Relaxed surfaces of Ag3MnNO3F6 (P1)

Miller indices refer to the conventional cell with roughly a = 5.6 Å, b = 5.6 Å, c = 6.5 Å, alpha = 105.5°, beta = 104.5°, gamma = 91.9°. A slab's termination, or an adsorbate's site, needn't be the most stable one. Unless it was free, the lattice is the bulk crystal's, which may come from another functional.

A (101) slab (12 Ag, 24 F, 4 Mn, 4 N and 12 O atoms, net moment 12.1 μB), relaxed in r2SCAN with the first 24 atoms held:
56
Lattice="5.5554 0 0 1.5416 9.4356 0 0 0 27.9315" pbc="T T F"
F 2.947 3.673 11.147
O 6.237 5.711 11.759
Ag 3.446 5.869 11.832
Mn 2.646 2.124 12.035
O 1.722 7.601 12.007
N 6.198 6.94 12.07
O 5.15 7.48 12.421
Ag 5.377 0.235 13.04
F 2.349 0.599 12.973
F 4.229 2.335 12.952
F 1.771 3.029 13.325
Ag 5.369 4.308 13.603
F 3.379 5.49 14.329
F 6.466 6.159 14.712
F 2.759 7.982 14.711
O 4.508 0.584 15.324
Ag 1.717 0.743 15.397
N 4.469 1.814 15.635
O 5.549 2.474 15.572
Mn 2.458 6.433 15.599
O 3.421 2.354 15.986
F 2.161 4.908 16.537
F 4.042 6.644 16.516
Ag 5.189 4.544 16.604
F 4.896 6.635 7.325
F 2.614 7.831 7.762
F 4.873 9.156 7.874
O 1.801 3.597 8.138
O 0.893 1.642 8.204
N 0.753 2.878 8.218
O 5.2 3.433 8.304
Ag 1.36 5.8 8.269
Ag 3.466 1.93 8.463
Mn 4.18 7.651 8.616
F 3.516 6.143 9.418
F 5.76 7.471 9.546
Ag 5.434 0.061 9.726
F 3.53 8.623 9.991
F 3.625 1.215 10.804
F 1.112 1.836 11.151
F 1.565 7.305 16.949
Ag 5.128 8.619 17.071
F 1.709 0.515 17.988
F 4.651 1.061 18.112
F 0.955 3 18.255
Ag 3.384 3.143 18.565
Ag 1.551 5.408 18.824
O 4.675 5.108 19.089
Mn 0.618 1.412 19.195
N 4.398 6.266 19.533
O 5.363 7.068 19.672
O 3.246 6.599 19.819
F 1.843 9.328 20.105
Ag 4.931 9.293 20.086
F 2.171 1.771 20.206
F 5.061 2.333 20.265

A (101) slab (12 Ag, 24 F, 4 Mn, 4 N and 12 O atoms, net moment 12 μB), relaxed in r2SCAN with the first 22 atoms held:
56
Lattice="5.5554 0 0 1.5416 9.4356 0 0 0 28.2756" pbc="T T F"
O 1.722 7.601 11.625
Mn 2.646 2.124 11.652
N 6.198 6.94 11.688
O 5.15 7.48 12.039
F 2.349 0.599 12.591
F 4.229 2.335 12.569
Ag 5.377 0.235 12.658
F 1.771 3.029 12.943
Ag 5.369 4.308 13.22
F 3.379 5.49 13.947
F 6.466 6.159 14.33
F 2.759 7.982 14.329
O 4.508 0.584 14.941
Ag 1.717 0.743 15.014
O 5.549 2.474 15.189
Mn 2.458 6.433 15.217
N 4.469 1.814 15.252
O 3.421 2.354 15.603
F 4.042 6.644 16.134
Ag 5.189 4.544 16.222
F 2.161 4.908 16.155
F 1.584 7.339 16.507
F 4.696 8.685 7.157
F 2.9 6.797 7.333
O 1.009 1.29 7.825
Ag 3.526 1.412 7.932
N 0.806 2.528 7.928
O 1.806 3.296 7.926
O 5.21 2.99 8.03
Mn 4.355 7.281 8.229
F 6.06 7.454 8.926
Ag 1.649 5.316 9.04
F 4.276 5.691 9.106
F 3.509 8.236 9.536
Ag 0.008 0.022 9.648
F 3.582 1.169 10.405
F 2.95 3.664 10.75
F 1.1 1.862 10.758
O 6.243 5.711 11.38
Ag 3.432 5.866 11.454
Ag 5.172 8.609 16.707
F 1.599 0.29 17.498
F 4.683 1.043 17.839
F 1.039 2.746 17.992
O 4.314 4.911 18.462
Ag 1.615 5.02 18.499
Mn 0.661 1.174 18.797
N 4.389 6.107 18.853
O 5.53 6.676 18.862
O 3.397 6.738 19.217
Ag 4.984 8.826 19.587
F 1.791 9.046 19.59
F 2.196 1.252 19.801
F 5.315 2.029 20.131
Ag 3.554 3.227 20.351
F 1.883 4.427 20.595

A (001) slab (12 Ag, 24 F, 4 Mn, 4 N and 12 O atoms, net moment 12 μB), relaxed in r2SCAN with the first 22 atoms held:
56
Lattice="7.7517 0 0 0.0577 8.0157 0 0 0 26.4282" pbc="T T F"
Ag 0 0.001 11.051
Ag 3.905 4.009 11.051
Mn 7.725 3.902 11.235
Mn 3.878 7.91 11.235
F 7.234 2.218 11.652
F 3.387 6.226 11.652
F 2.185 0.519 11.807
F 6.09 4.527 11.807
F 4.443 0.08 12.93
F 0.596 4.087 12.93
Ag 2.518 2.429 13.214
Ag 6.422 6.436 13.214
O 7.741 0.24 13.737
O 3.894 4.248 13.737
O 5.244 2.595 14.133
O 1.397 6.603 14.133
N 4.98 3.794 14.207
N 1.133 7.801 14.207
Ag 7.591 2.485 14.706
Ag 3.744 6.492 14.706
O 1.875 0.608 14.751
O 5.779 4.616 14.751
O 3.537 1.963 7.289
O 2.531 3.853 7.641
N 3.465 3.052 7.817
O 0.272 6.185 7.815
O 6.178 7.335 7.956
N 7.444 7.229 8.122
O 0.238 0.196 8.622
O 4.449 3.402 8.631
Ag 5.201 5.487 8.835
Ag 5.895 1.562 8.876
Ag 2.266 5.601 9.078
F 7.025 3.718 9.574
F 3.252 7.638 9.557
F 1.61 3.358 10.678
F 5.511 7.273 10.7
F 4.315 1.593 10.832
F 0.444 5.635 10.814
F 5.838 7.39 15.471
F 1.632 3.655 15.562
F 3.982 3.527 16.607
F 6.477 1.596 16.685
F 2.621 5.686 16.797
F 4.182 0.49 17.077
Mn 2.307 3.943 17.232
Ag 6.264 4.175 17.155
Mn 5.968 7.937 17.207
F 7.673 7.367 17.28
Ag 2.072 7.919 17.317
F 2.023 2.202 17.655
F 5.421 6.309 17.739
F 0.666 4.364 17.85
Ag 4.547 2.365 18.777
F 5.904 0.568 18.909
F 3.097 4.126 18.858

A (100) slab (9 Ag, 18 F, 3 Mn, 3 N and 9 O atoms, net moment 9.1 μB), relaxed in r2SCAN with the first 17 atoms held:
42
Lattice="5.5554 0 0 1.729 6.2439 0 0 0 30.1292" pbc="T T F"
O 1.91 3.613 11.885
O 5.338 3.278 12.156
F 3.566 0.555 12.587
F 1.098 0.885 13.283
Ag 1.55 4.723 13.914
F 4.078 5.06 14.067
Mn 2.646 0.604 14.168
F 2.947 2.382 14.323
F 4.229 0.254 15.041
F 1.771 0.611 15.744
O 6.237 3.706 15.989
Ag 3.446 3.794 16.14
Ag 5.369 1.502 16.702
N 6.198 4.538 16.946
O 1.722 5.116 17.272
O 5.15 4.781 17.543
F 3.379 2.058 17.973
F 5.402 5.213 7.31
Ag 1.72 3.99 7.812
F 3.049 6.06 8.01
F 3.849 3.742 8.684
Mn 4.498 5.467 8.852
F 3.427 0.885 9.055
F 5.984 4.82 9.734
F 3.66 5.56 10.454
O 0.894 2.17 10.639
Ag 3.619 2.442 10.752
Ag 5.407 0.06 11.156
N 0.835 3.009 11.559
F 0.884 2.464 18.685
Ag 5.181 0.011 19.268
F 2.144 0.294 19.406
Mn 2.47 2.09 19.556
F 2.841 3.878 19.741
Ag 5.213 3.874 20.345
F 4.062 1.718 20.431
F 1.545 2.086 21.094
O 6.566 5.244 21.541
Ag 3.374 5.687 21.641
N 6.265 5.856 22.662
O 5.095 5.854 23.065
O 5.452 0.144 23.275

A (1-11) slab (12 Ag, 24 F, 4 Mn, 4 N and 12 O atoms, net moment 12 μB), relaxed in r2SCAN with the first 22 atoms held:
56
Lattice="7.7517 0 0 1.439 7.1803 0 0 0 28.3888" pbc="T T F"
F 2.241 3.734 11.988
Mn 3.873 4.476 12.195
Ag 7.694 4.38 12.385
F 5.509 5.296 12.406
Ag 6.416 1.618 12.469
O 1.011 1.199 12.874
F 4.534 2.957 12.926
Ag 3.737 0.338 13.237
N 1.275 1.915 13.838
F 3.403 5.103 13.849
F 8.211 6.095 13.914
O 8.227 2.82 14.229
O 2.361 1.77 14.475
F 5.659 1.006 14.781
F 6.088 5.923 15.345
Mn 7.72 6.666 15.552
Ag 3.789 6.57 15.742
F 0.165 0.306 15.763
Ag 2.511 3.808 15.825
O 4.858 3.388 16.231
F 8.381 5.147 16.283
Ag 7.584 2.527 16.594
F 0.923 1.725 7.233
F 6.322 1.857 8.306
F 7.933 3.936 8.309
Mn 8.033 2.213 8.786
Ag 4.234 2.281 8.937
F 0.497 0.459 9.36
F 2.02 2.56 9.354
Ag 4.059 7.029 9.371
O 6.195 6.266 9.486
Ag 1.499 5.078 9.844
F 7.44 2.703 10.477
F 4.364 3.966 10.53
N 6.665 6.878 10.461
O 4.603 0.71 10.929
O 7.734 6.539 11.005
F 3.213 5.997 11.427
F 5.807 0.131 17.176
N 5.1 4.052 17.244
F 2.877 1.023 17.308
O 4.322 4.977 17.631
O 6.15 3.843 17.925
F 1.783 3.198 18.058
F 0.639 0.982 18.587
Mn 2.289 1.647 18.921
Ag 6.168 6.187 19.116
Ag 6.135 1.61 19.174
F 3.942 2.425 19.197
F 2.822 0.098 19.687
Ag 2.938 4.693 19.747
O 8.286 5.707 19.741
F 1.753 2.369 20.438
N 8.698 6.467 20.683
O 6.579 0.274 21.032
O 2.031 6.205 21.225
